Relaxed structures: Pnma Ca2Sn(100) on P4/nmm BaHCl(001)

2 cells of Ca2Sn(100) on 5 of BaHCl(001), with [010] along [120]; the film is strained by +2.5% and −3.1% in the plane and +0.5% along its normal. The learned potential PET-MAD placed the film on the substrate, for up to three pairs of terminations. DFT then relaxed up to 6 Å on each side of the interface, with the rest of the substrate held and the rest of the film rigid, and the same atoms of each slab alone.

The interface (30 Ba, 48 Ca, 30 Cl, 30 H and 24 Sn atoms), relaxed in r2SCAN+rVV10:
162
Lattice="4.369 8.7381 0 -8.7381 4.369 0 0 0 57.6" pbc="T T F"
Cl -6.553 4.371 6.645
Cl -2.184 4.371 6.645
Cl 2.185 4.371 6.645
Cl -2.184 8.74 6.645
Cl 2.185 8.74 6.645
Ba -4.367 2.184 7.683
Ba 0.002 2.184 7.683
Ba -4.367 6.553 7.683
Ba 0.003 6.553 7.683
Ba -4.367 10.922 7.683
H -2.189 2.182 9.177
H -4.37 4.366 9.177
H -0.001 4.366 9.177
H -6.558 6.551 9.177
H -2.189 6.552 9.177
H 2.18 6.552 9.177
H -4.37 8.735 9.177
H -0.001 8.735 9.177
H 4.368 8.735 9.177
H -2.189 10.921 9.177
Ba -6.557 4.371 10.664
Ba -2.188 4.371 10.664
Ba 2.181 4.371 10.664
Ba -2.188 8.74 10.664
Ba 2.181 8.74 10.664
Cl -4.369 2.184 11.657
Cl 0 2.185 11.657
Cl -4.369 6.554 11.657
Cl 0 6.554 11.657
Cl -4.369 10.923 11.657
Cl -6.554 4.369 13.859
Cl -2.184 4.369 13.859
Cl 2.184 4.369 13.859
Cl -2.185 8.738 13.859
Cl 2.184 8.738 13.859
Ba -4.369 2.184 14.855
Ba 0 2.185 14.855
Ba -4.369 6.554 14.855
Ba 0 6.554 14.855
Ba -4.369 10.923 14.855
H 0 0 16.352
H -2.184 2.184 16.352
H -4.369 4.369 16.352
H 0 4.369 16.352
H -6.554 6.554 16.352
H -2.184 6.554 16.352
H 2.184 6.554 16.352
H -4.369 8.738 16.352
H 0 8.738 16.352
H -2.185 10.923 16.352
Ba -6.554 4.369 17.849
Ba -2.184 4.369 17.849
Ba 2.184 4.369 17.849
Ba -2.185 8.738 17.849
Ba 2.184 8.738 17.849
Cl -4.369 2.184 18.844
Cl 0 2.185 18.844
Cl -4.369 6.554 18.844
Cl 0 6.554 18.844
Cl -4.369 10.923 18.844
Cl -6.554 4.369 21.047
Cl -2.184 4.369 21.047
Cl 2.184 4.369 21.047
Cl -2.185 8.738 21.047
Cl 2.184 8.738 21.047
Ba 0.008 2.222 22.024
Ba -0.01 6.549 22.028
Ba -4.361 6.558 22.024
Ba -4.354 10.889 22.004
Ba -4.388 2.198 22.063
H -2.173 2.259 23.47
H -4.394 4.419 23.524
H -0.029 4.42 23.544
H -6.547 6.528 23.519
H 2.225 6.561 23.499
H -0.016 8.707 23.496
H -2.23 10.869 23.535
H -4.346 13.094 23.487
H -2.193 6.568 23.609
H -4.315 8.703 23.569
Ba 2.208 8.819 24.83
Ba -6.589 4.304 24.98
Ba -6.521 8.728 24.998
Ba -2.284 4.419 25.086
Ba -2.107 8.706 25.122
Cl -4.359 2.178 25.761
Cl -0.037 2.28 25.785
Cl 0.209 6.611 25.991
Cl -4.367 10.818 26.032
Cl -4.556 6.475 26.128
Ca 1.577 7.277 28.322
Ca -0.352 2.955 28.397
Ca -5.607 5.865 28.71
Ca -3.735 10.185 28.721
Sn -8.631 4.438 29.505
Sn -6.49 8.797 29.55
Sn -3.09 4.338 29.639
Sn -1.078 8.775 29.665
Ca -2.742 1.395 30.444
Ca -0.567 5.819 30.529
Ca -6.022 3.104 31.305
Ca -3.812 7.51 31.404
Ca 0.648 2.475 31.889
Ca 2.873 6.856 31.887
Ca -2.751 4.172 32.845
Ca -0.559 8.569 32.87
Sn -2.204 1.183 33.654
Sn -5.479 5.55 33.652
Sn -0.02 5.552 33.654
Sn -3.295 9.919 33.652
Ca -8.185 4.175 34.4
Ca -6 8.544 34.4
Ca -4.814 2.503 35.44
Ca -2.63 6.872 35.44
Ca -0.518 3.062 35.838
Ca 1.667 7.431 35.838
Ca -5.88 5.757 36.878
Ca -3.696 10.126 36.878
Sn -8.585 4.378 37.623
Sn -3.124 4.379 37.626
Sn -6.401 8.747 37.623
Sn -0.94 8.748 37.626
Ca -2.603 1.387 38.37
Ca -0.419 5.756 38.37
Ca -5.979 3.064 39.412
Ca -3.794 7.433 39.412
Ca 0.646 2.503 39.81
Ca 2.831 6.872 39.81
Ca -2.723 4.175 40.847
Ca -0.539 8.544 40.847
Sn -2.204 1.183 41.6
Sn -5.479 5.55 41.597
Sn -0.02 5.552 41.6
Sn -3.295 9.919 41.597
Ca -8.185 4.175 42.346
Ca -6 8.544 42.346
Ca -4.814 2.503 43.386
Ca -2.63 6.872 43.386
Ca -0.518 3.062 43.784
Ca 1.667 7.431 43.784
Ca -5.88 5.757 44.823
Ca -3.696 10.126 44.823
Sn -8.585 4.378 45.569
Sn -3.124 4.379 45.572
Sn -6.401 8.747 45.569
Sn -0.94 8.748 45.572
Ca -2.59 1.379 46.3
Ca -0.406 5.748 46.3
Ca -5.961 3.07 47.371
Ca -3.777 7.439 47.371
Ca 0.678 2.48 47.852
Ca 2.862 6.849 47.852
Ca -2.575 4.103 48.709
Ca -0.39 8.472 48.709
Sn -2.117 1.142 49.472
Sn 0.068 5.511 49.472
Sn -5.339 5.484 49.83
Sn -3.154 9.854 49.83
Ca -8.223 4.195 50.517
Ca -6.039 8.564 50.517
Ca -4.78 2.473 50.987
Ca -2.596 6.842 50.987

The strained slab of Pnma Ca2Sn(100) alone (48 Ca and 24 Sn atoms), relaxed in r2SCAN+rVV10:
72
Lattice="4.369 8.7381 0 -8.7381 4.369 0 0 0 35.84" pbc="T T F"
Ca -0.524 3.099 6.548
Ca 1.66 7.469 6.548
Ca -5.828 5.752 7.004
Ca -3.645 10.12 7.002
Sn 0.03 0.091 7.726
Sn 2.215 4.461 7.726
Sn -3.194 4.435 8.051
Sn -1.011 8.805 8.053
Ca -2.745 1.479 8.8
Ca -0.56 5.849 8.799
Ca -6.003 3.107 9.666
Ca -3.817 7.477 9.667
Ca 0.651 2.513 10.164
Ca 2.836 6.881 10.164
Ca -2.736 4.207 11.213
Ca -0.551 8.576 11.215
Sn -2.195 1.203 11.964
Sn -5.469 5.57 11.961
Sn -0.01 5.572 11.964
Sn -3.285 9.939 11.961
Ca -8.175 4.196 12.709
Ca -5.99 8.565 12.709
Ca -4.805 2.524 13.749
Ca -2.62 6.893 13.749
Ca -0.508 3.082 14.148
Ca 1.677 7.451 14.148
Ca -5.87 5.778 15.187
Ca -3.686 10.147 15.187
Sn -8.575 4.399 15.932
Sn -3.114 4.4 15.935
Sn -6.391 8.768 15.932
Sn -0.93 8.769 15.935
Ca -2.593 1.408 16.679
Ca -0.409 5.777 16.679
Ca -5.969 3.084 17.721
Ca -3.784 7.453 17.721
Ca 0.656 2.523 18.12
Ca 2.841 6.892 18.12
Ca -2.713 4.196 19.156
Ca -0.529 8.565 19.156
Sn -2.195 1.203 19.909
Sn -5.469 5.57 19.906
Sn -0.01 5.572 19.909
Sn -3.285 9.939 19.906
Ca -8.175 4.196 20.655
Ca -5.99 8.565 20.655
Ca -4.805 2.524 21.695
Ca -2.62 6.893 21.695
Ca -0.508 3.082 22.093
Ca 1.677 7.451 22.093
Ca -5.87 5.778 23.132
Ca -3.686 10.147 23.132
Sn -8.575 4.399 23.878
Sn -3.114 4.4 23.881
Sn -6.391 8.768 23.878
Sn -0.93 8.769 23.881
Ca -2.58 1.399 24.609
Ca -0.396 5.769 24.609
Ca -5.952 3.091 25.68
Ca -3.767 7.46 25.68
Ca 0.688 2.5 26.161
Ca 2.872 6.869 26.161
Ca -2.565 4.123 27.018
Ca -0.38 8.492 27.018
Sn -2.107 1.163 27.781
Sn 0.078 5.532 27.781
Sn -5.329 5.505 28.139
Sn -3.144 9.874 28.139
Ca -8.213 4.216 28.826
Ca -6.029 8.585 28.826
Ca -4.77 2.494 29.296
Ca -2.586 6.863 29.296
